Relaxed structures: Re(0001) on Ta2C(01−11) (anti-CdI2 structure)

The metal film is strained to fit the substrate, and the learned potential PET-MAD placed it. DFT then relaxed the substrate's upper half and the film's two nearest planes, with the rest of the film rigid.

The substrate's slab alone (12 C and 24 Ta atoms), relaxed in r2SCAN+rVV10:
36
Lattice="-4.6542 -5.6171 0 4.6542 -5.6171 0 0 0 27.3193" pbc="T T F"
C 0 -8.689 5.5
C -1.551 -3.072 5.5
C 1.552 -3.072 5.5
Ta -3.102 -4.563 5.564
Ta 0 -4.563 5.564
Ta 3.103 -4.563 5.564
Ta -1.551 -7.21 5.847
Ta 1.551 -7.21 5.847
Ta 0 -1.593 5.847
Ta 0 -8.91 7.819
Ta -1.552 -3.292 7.819
Ta 1.551 -3.292 7.819
C -1.551 -7.378 7.987
C 1.551 -7.378 7.987
C 0 -1.761 7.987
Ta -3.103 -5.849 8.175
Ta 0 -5.849 8.175
Ta 3.103 -5.849 8.175
Ta -1.551 -7.621 10.16
Ta 1.551 -7.621 10.16
Ta 0 -2.004 10.16
C -3.103 -6.092 10.347
C 0 -6.092 10.347
C 3.103 -6.092 10.347
Ta 0 -10.178 10.515
Ta -1.551 -4.561 10.515
Ta 1.552 -4.561 10.515
Ta -3.103 -6.261 12.488
Ta 0 -6.261 12.488
Ta 3.103 -6.261 12.488
C 0 -10.399 12.835
Ta -1.552 -8.907 12.77
Ta 1.551 -8.907 12.77
C -1.551 -4.781 12.835
C 1.551 -4.781 12.835
Ta 0 -3.29 12.77

The strained film alone (32 Re atoms), relaxed in r2SCAN+rVV10:
32
Lattice="-4.6542 -5.6171 0 4.6542 -5.6171 0 0 0 27.3193" pbc="T T F"
Re 0.639 -10.156 15.128
Re -1.688 -8.751 15.128
Re 0.639 -7.347 15.128
Re -1.688 -5.943 15.128
Re 2.966 -5.943 15.128
Re 0.639 -4.539 15.128
Re -1.688 -3.134 15.128
Re 0.639 -1.73 15.128
Re 1.401 -8.751 17.215
Re -0.926 -7.347 17.215
Re -3.253 -5.942 17.215
Re 1.401 -5.942 17.215
Re -0.926 -4.538 17.215
Re 3.728 -4.538 17.215
Re 1.401 -3.134 17.215
Re -0.926 -1.73 17.215
Re 0.662 -10.153 19.512
Re -1.665 -8.749 19.512
Re 0.662 -7.344 19.512
Re -1.665 -5.94 19.512
Re 2.989 -5.94 19.512
Re 0.662 -4.536 19.512
Re -1.665 -3.132 19.512
Re 0.662 -1.727 19.512
Re -0.889 -10.153 21.737
Re 1.438 -8.749 21.737
Re -0.889 -7.344 21.737
Re -3.217 -5.94 21.737
Re 1.438 -5.94 21.737
Re -0.889 -4.536 21.737
Re 1.438 -3.132 21.737
Re -0.89 -1.727 21.737
